Relaxed crystal structures

MgSc2NbO5N (P1), relaxed in r2SCAN:
{"group": "P1", "cell": {"a": 5.624, "b": 5.601, "c": 5.701, "alpha": 55.91, "beta": 55.24, "gamma": 56.42}, "sites": [["Mg", "1a", 0.358, 0.358, 0.358], ["Sc", "1a", 0.1382, 0.1446, 0.145], ["Nb", "1a", 0.6393, 0.6639, 0.6243], ["Sc", "1a", 0.8523, 0.8484, 0.8624], ["N", "1a", 0.5416, 0.9238, 0.2823], ["O", "1a", 0.2649, 0.552, 0.9384], ["O", "1a", 0.9227, 0.2739, 0.5532], ["O", "1a", 0.4489, 0.0381, 0.7576], ["O", "1a", 0.7549, 0.4496, 0.0494], ["O", "1a", 0.0356, 0.7494, 0.4576]]}

MgSc2WO4N2 (P1), relaxed in r2SCAN:
{"group": "P1", "cell": {"a": 5.69, "b": 5.568, "c": 5.66, "alpha": 56.27, "beta": 55, "gamma": 55.83}, "sites": [["Mg", "1a", 0.86, 0.86, 0.86], ["Sc", "1a", 0.1406, 0.1579, 0.1543], ["W", "1a", 0.6228, 0.6695, 0.6475], ["Sc", "1a", 0.3621, 0.3736, 0.3628], ["N", "1a", 0.5436, 0.9175, 0.3022], ["N", "1a", 0.2892, 0.5546, 0.9325], ["O", "1a", 0.9271, 0.2902, 0.5622], ["O", "1a", 0.4584, 0.0416, 0.7592], ["O", "1a", 0.759, 0.4534, 0.0533], ["O", "1a", 0.0366, 0.7646, 0.4634]]}

MgScZr2O5N (P1), relaxed in r2SCAN:
{"group": "P1", "cell": {"a": 5.706, "b": 5.684, "c": 5.728, "alpha": 56.46, "beta": 55.94, "gamma": 56.76}, "sites": [["Mg", "1a", 0.142, 0.142, 0.142], ["Zr", "1a", 0.365, 0.3503, 0.345], ["Zr", "1a", 0.6399, 0.6526, 0.6202], ["Sc", "1a", 0.8471, 0.8572, 0.8565], ["N", "1a", 0.5416, 0.9578, 0.2489], ["O", "1a", 0.2432, 0.566, 0.9446], ["O", "1a", 0.9379, 0.2589, 0.5413], ["O", "1a", 0.4463, 0.0564, 0.7376], ["O", "1a", 0.7455, 0.456, 0.0452], ["O", "1a", 0.0418, 0.743, 0.4509]]}

Mg2TiNbO5N (P1), relaxed in r2SCAN:
{"group": "P1", "cell": {"a": 5.561, "b": 5.514, "c": 5.594, "alpha": 55.42, "beta": 54.56, "gamma": 55.63}, "sites": [["Mg", "1a", 0.142, 0.142, 0.142], ["Ti", "1a", 0.3686, 0.3417, 0.3457], ["Nb", "1a", 0.6428, 0.6537, 0.6178], ["Mg", "1a", 0.8584, 0.8469, 0.8482], ["N", "1a", 0.5414, 0.9435, 0.269], ["O", "1a", 0.2625, 0.5535, 0.9409], ["O", "1a", 0.9333, 0.2642, 0.5441], ["O", "1a", 0.4468, 0.0638, 0.7204], ["O", "1a", 0.7238, 0.4479, 0.068], ["O", "1a", 0.0569, 0.7192, 0.4536]]}

MgNb2O6 (P3), relaxed in r2SCAN:
{"group": "P3", "cell": {"a": 5.089, "c": 4.507}, "sites": [["Nb", "1a", 0, 0, 0.035], ["Nb", "1b", "1/3", "2/3", 0.5422], ["Mg", "1c", "2/3", "1/3", 0.4804], ["O", "3d", 0.3135, 0.9847, 0.247], ["O", "3d", 0.0102, 0.6765, 0.7344]]}

MgTi2O5 (C2/m), relaxed in r2SCAN:
{"group": "I2/m", "cell": {"a": 6.513, "b": 3.93, "c": 6.75, "beta": 88.75}, "sites": [["Mg", "2a", 0, 0, 0], ["Ti", "4i", 0.0673, 0.5, 0.2996], ["O", "2b", 0, 0.5, 0], ["O", "4i", 0.112, 0, 0.2691], ["O", "4i", 0.3252, 0, 0.9309]]}

MgTi3O4N2 (P1), relaxed in r2SCAN:
{"group": "P1", "cell": {"a": 5.492, "b": 5.437, "c": 5.522, "alpha": 55.15, "beta": 54.59, "gamma": 55.85}, "sites": [["Mg", "1a", 0.358, 0.358, 0.358], ["Ti", "1a", 0.1663, 0.141, 0.1345], ["Ti", "1a", 0.6384, 0.6507, 0.6286], ["Ti", "1a", 0.8714, 0.8289, 0.8677], ["N", "1a", 0.5541, 0.9182, 0.2575], ["N", "1a", 0.2504, 0.554, 0.9383], ["O", "1a", 0.9254, 0.247, 0.5723], ["O", "1a", 0.4353, 0.033, 0.7747], ["O", "1a", 0.782, 0.4317, 0.0474], ["O", "1a", 0.0316, 0.7722, 0.4473]]}

MgTiWO6 (P3), relaxed in r2SCAN:
{"group": "P3", "cell": {"a": 4.977, "c": 4.407}, "sites": [["W", "1a", 0, 0, 0.025], ["Ti", "1b", "1/3", "2/3", 0.5427], ["Mg", "1c", "2/3", "1/3", 0.4931], ["O", "3d", 0.309, 0.9875, 0.2411], ["O", "3d", 0.0164, 0.6872, 0.7378]]}

Mg2TiNbO5N (P-1), relaxed in r2SCAN:
{"group": "P-1", "cell": {"a": 5.183, "b": 5.113, "c": 9.782, "alpha": 75.27, "beta": 90.53, "gamma": 119.8}, "sites": [["Nb", "2i", 0.2983, 0.6282, 0.0394], ["Ti", "2i", 0.8216, 0.6426, 0.5343], ["Mg", "2i", 0.9205, 0.8436, 0.2241], ["Mg", "2i", 0.5626, 0.1368, 0.2868], ["N", "2i", 0.9328, 0.2683, 0.1207], ["O", "2i", 0.6063, 0.5433, 0.1235], ["O", "2i", 0.3168, 0.9302, 0.128], ["O", "2i", 0.551, 0.7175, 0.3823], ["O", "2i", 0.8919, 0.4485, 0.3828], ["O", "2i", 0.1634, 0.0586, 0.3831]]}

Mg2TiNbO5N (P1), relaxed in r2SCAN:
{"group": "P1", "cell": {"a": 5.495, "b": 5.483, "c": 5.594, "alpha": 55.37, "beta": 55.28, "gamma": 56.39}, "sites": [["Mg", "1a", 0.354, 0.354, 0.354], ["Mg", "1a", 0.138, 0.1377, 0.1402], ["Nb", "1a", 0.6445, 0.6532, 0.6154], ["Ti", "1a", 0.8302, 0.8344, 0.8697], ["N", "1a", 0.5673, 0.9242, 0.242], ["O", "1a", 0.2408, 0.5718, 0.924], ["O", "1a", 0.9216, 0.2442, 0.5681], ["O", "1a", 0.46, 0.0306, 0.7463], ["O", "1a", 0.7497, 0.4555, 0.04], ["O", "1a", 0.0348, 0.7406, 0.4571]]}

Mg2TiNbO5N (Pbca), relaxed in r2SCAN:
{"group": "Pbca", "cell": {"a": 9.56, "b": 9.552, "c": 9.517}, "sites": [["Mg", "8c", 0.2488, 0.2498, 0.2503], ["Ti", "8c", 0.4746, 0.0039, 0.2481], ["Mg", "8c", 0.251, 0.4729, -0.0002], ["Nb", "8c", 0.4958, 0.2437, 0.5261], ["N", "8c", 0.4098, 0.1455, 0.3783], ["O", "8c", 0.3847, 0.3945, 0.1632], ["O", "8c", 0.1456, 0.3713, 0.3973], ["O", "8c", 0.8971, 0.6427, 0.8819], ["O", "8c", 0.8825, 0.8994, 0.6586], ["O", "8c", 0.6457, 0.872, 0.9002]]}
